Relaxed surfaces of TaW3 (Fm-3m)

Miller indices refer to the conventional cell with roughly a = 6.4 Å. A slab's termination, or an adsorbate's site, needn't be the most stable one. Unless it was free, the lattice is the bulk crystal's, which may come from another functional.

A (110) slab with Ta6W2 beyond the crystal's formula (10 Ta and 14 W atoms), relaxed in r2SCAN:
24
Lattice="4.5182 0 0 0 6.3897 0 0 0 26.1955" pbc="T T F"
Ta 2.259 4.812 7.396
Ta 0 0.04 7.452
W 2.259 1.583 7.521
Ta 0 3.159 7.472
W 2.259 0 9.711
W 0 1.588 9.722
Ta 2.259 3.196 9.715
W 0 4.802 9.698
W 2.259 1.597 11.973
W 0 3.195 11.978
W 2.259 4.79 11.971
Ta 0 6.386 11.97
W 2.259 0 14.217
W 0 1.598 14.223
Ta 2.259 3.198 14.226
W 0 4.795 14.225
W 2.259 1.606 16.474
W 0 3.195 16.484
W 2.259 4.783 16.497
Ta 0 6.389 16.481
Ta 2.259 0.036 18.723
W 0 1.612 18.675
Ta 2.259 3.155 18.744
Ta 0 4.773 18.8

A (110) slab with Ta8 beyond the crystal's formula (12 Ta and 12 W atoms), relaxed in r2SCAN:
24
Lattice="4.5182 0 0 0 6.3897 0 0 0 26.1955" pbc="T T F"
Ta 0 0 7.442
Ta 2.259 1.577 7.421
Ta 2.259 4.813 7.421
Ta 0 3.195 7.468
W 2.259 0 9.723
W 0 1.589 9.708
Ta 2.259 3.195 9.726
W 0 4.801 9.708
Ta 0 0 11.971
W 2.259 1.598 11.972
W 0 3.195 11.98
W 2.259 4.792 11.972
W 2.259 0 14.215
W 0 1.597 14.224
Ta 2.259 3.195 14.224
W 0 4.793 14.224
Ta 0 0 16.47
W 2.259 1.606 16.487
W 0 3.195 16.472
W 2.259 4.784 16.487
Ta 2.259 0 18.727
Ta 0 1.618 18.774
Ta 2.259 3.195 18.753
Ta 0 4.772 18.774

A (110) slab with Ta8 beyond the crystal's formula (16 Ta and 24 W atoms), relaxed in r2SCAN:
40
Lattice="6.3897 0 0 0 9.0364 0 0 0 23.9364" pbc="T T F"
Ta 4.812 2.259 7.398
Ta 0.018 4.558 7.447
Ta 0.018 8.997 7.447
W 1.581 2.259 7.515
Ta 3.18 4.553 7.461
W 1.585 6.777 7.508
W 4.807 6.777 7.496
Ta 3.18 9.001 7.461
W 4.802 0.005 9.706
W 0.003 2.259 9.699
Ta 3.192 2.259 9.702
W 1.589 4.527 9.718
W 4.802 4.513 9.706
Ta 3.198 6.777 9.714
W 6.388 6.777 9.711
W 1.589 9.028 9.718
Ta 0 0 11.968
W 3.195 0 11.968
W 1.599 2.259 11.961
W 4.789 2.259 11.959
Ta 0 4.518 11.968
W 3.195 4.518 11.968
W 1.601 6.777 11.977
W 4.791 6.777 11.975
W 4.801 0.009 14.218
W 0.001 2.259 14.225
Ta 3.192 2.259 14.223
W 1.588 4.524 14.23
W 4.801 4.51 14.218
Ta 3.198 6.777 14.234
W 6.386 6.777 14.237
W 1.588 9.031 14.23
W 1.583 2.259 16.441
W 4.805 2.259 16.429
W 4.809 6.777 16.421
Ta 3.21 0.035 16.476
Ta 6.371 0.039 16.489
Ta 3.21 4.483 16.476
Ta 6.371 4.479 16.489
Ta 1.578 6.777 16.538

A (110) slab with Ta3W beyond the crystal's formula (8 Ta and 16 W atoms), relaxed in r2SCAN:
24
Lattice="4.5182 0 0 0 6.3897 0 0 0 26.1955" pbc="T T F"
Ta 0 0 7.447
W 2.259 1.583 7.515
Ta 0 3.195 7.462
W 2.259 4.807 7.515
W 2.259 0 9.698
W 0 1.587 9.714
Ta 2.259 3.195 9.705
W 0 4.803 9.714
Ta 0 0 11.967
W 2.259 1.599 11.975
W 0 3.195 11.977
W 2.259 4.791 11.975
W 2.259 0 14.218
W 0 1.596 14.22
Ta 2.259 3.195 14.228
W 0 4.794 14.22
Ta 0 0 16.49
W 2.259 1.608 16.482
W 0 3.195 16.497
W 2.259 4.782 16.482
Ta 2.259 0 18.733
W 0 1.612 18.681
Ta 2.259 3.195 18.749
W 0 4.777 18.681

A (110) slab (6 Ta and 18 W atoms), relaxed in r2SCAN:
24
Lattice="4.5182 0 0 0 6.3897 0 0 0 26.1955" pbc="T T F"
Ta 0 0 7.435
W 2.259 1.619 7.516
W 2.259 4.771 7.516
W 0 3.195 7.569
W 2.259 0 9.687
W 0 1.589 9.702
Ta 2.259 3.195 9.723
W 0 4.8 9.702
Ta 0 0 11.968
W 2.259 1.597 11.973
W 0 3.195 11.983
W 2.259 4.793 11.973
W 2.259 0 14.213
W 0 1.598 14.222
Ta 2.259 3.195 14.227
W 0 4.792 14.222
Ta 0 0 16.472
W 2.259 1.606 16.493
W 0 3.195 16.508
W 2.259 4.784 16.493
W 2.259 0 18.626
W 0 1.576 18.679
W 0 4.814 18.679
Ta 2.259 3.195 18.761

A (110) slab with W8 beyond the crystal's formula (8 Ta and 32 W atoms), relaxed in r2SCAN:
40
Lattice="6.3897 0 0 0 9.0364 0 0 0 23.9364" pbc="T T F"
Ta 0 4.518 7.435
W 0 0 7.544
W 1.602 2.231 7.512
W 4.788 2.231 7.512
W 1.602 6.806 7.512
W 4.788 6.806 7.512
W 3.195 0 7.566
W 3.195 4.518 7.565
W 1.586 0 9.701
W 4.804 0 9.701
W 0 2.269 9.699
Ta 3.195 2.257 9.719
W 1.591 4.518 9.695
W 4.799 4.518 9.695
W 0 6.767 9.699
Ta 3.195 6.779 9.719
Ta 0 0 11.968
W 3.195 0 11.968
W 1.596 2.256 11.968
W 4.793 2.256 11.968
Ta 0 4.518 11.968
W 3.195 4.518 11.968
W 1.596 6.781 11.968
W 4.793 6.781 11.968
W 1.586 0 14.235
W 4.804 0 14.235
W 0 2.269 14.237
Ta 3.195 2.257 14.217
W 1.591 4.518 14.241
W 4.799 4.518 14.241
W 0 6.767 14.237
Ta 3.195 6.779 14.217
W 0 0 16.392
W 3.195 0 16.37
W 1.602 2.231 16.424
W 4.788 2.231 16.424
W 3.195 4.518 16.372
W 1.602 6.806 16.424
W 4.788 6.806 16.424
Ta 0 4.518 16.501

A (110) slab with W8 beyond the crystal's formula (4 Ta and 20 W atoms), relaxed in r2SCAN:
24
Lattice="4.5182 0 0 0 6.3897 0 0 0 26.1955" pbc="T T F"
W 2.259 1.583 7.514
W 2.259 4.807 7.514
W 0 0 7.551
W 0 3.195 7.564
W 2.259 0 9.707
W 0 1.588 9.689
Ta 2.259 3.195 9.715
W 0 4.802 9.689
Ta 0 0 11.97
W 2.259 1.597 11.969
W 0 3.195 11.985
W 2.259 4.793 11.969
W 2.259 0 14.21
W 0 1.598 14.227
Ta 2.259 3.195 14.225
W 0 4.792 14.227
Ta 0 0 16.48
W 2.259 1.607 16.507
W 0 3.195 16.489
W 2.259 4.783 16.507
W 2.259 0 18.632
W 2.259 3.195 18.644
W 0 1.612 18.682
W 0 4.777 18.682
